Relaxed point defects in Ba5SrO6 (C2/m)

Each is one defect in a periodic cell, named by the atoms that it adds and removes. Nearby atoms may have rearranged, and its site needn't be the most stable one. Unless it was free, the lattice is the bulk crystal's, which may come from another functional.

One interstitial Au atom (AuBa20O24Sr4, charge +1), relaxed in r2SCAN:
49
Lattice="-5.5812 5.8181 6.3342 -5.5812 -5.8181 6.3342 7.8531 5.8181 6.3039" pbc="T T T"
Ba -1.068 1.954 3.155
O -3.383 -2.018 4.535
O -3.383 2.019 4.538
O 0.185 0 4.553
O 0.016 3.962 4.639
Ba -2.925 -0.001 5.81
Ba 1.167 1.89 6.231
Ba -2.198 3.903 6.262
Ba 4.458 3.848 6.378
Ba -5.44 5.819 6.539
O -1.033 -2.027 7.839
Au -0.975 -0.006 7.819
O -1.028 2.017 7.845
O -4.319 -3.909 7.95
O -4.561 0.001 7.934
O -4.32 3.908 7.945
O 2.272 3.97 7.887
O -1.109 5.819 7.917
O 5.549 5.816 7.894
Sr 3.276 5.82 9.253
Ba 3.402 1.917 9.442
Ba -3.292 -1.908 9.469
Sr -6.674 0.001 9.464
Ba -3.293 1.908 9.467
Ba -6.646 3.861 9.493
Ba 0.059 3.894 9.48
Sr -3.247 5.816 9.492
Ba 0.061 7.746 9.48
Sr 0.374 0.004 10.152
O -8.869 -0.004 11.049
O -5.564 1.853 10.973
O -2.197 3.956 11.004
O 1.4 5.816 10.983
O -2.199 7.68 11.002
O -1.945 0.002 11.083
O 1.2 1.946 11.168
O 1.2 9.696 11.167
Ba -4.477 -0.001 12.589
Ba -7.781 1.914 12.593
Ba -4.416 3.927 12.564
Ba -1.083 5.819 12.637
Ba -1.123 1.971 12.717
Ba 2.194 3.836 12.678
Ba 2.19 7.799 12.678
O -3.312 1.847 14.219
O 0.097 3.974 14.246
O -3.317 5.818 14.199
O 0.096 7.663 14.248
Ba -2.179 3.901 15.775
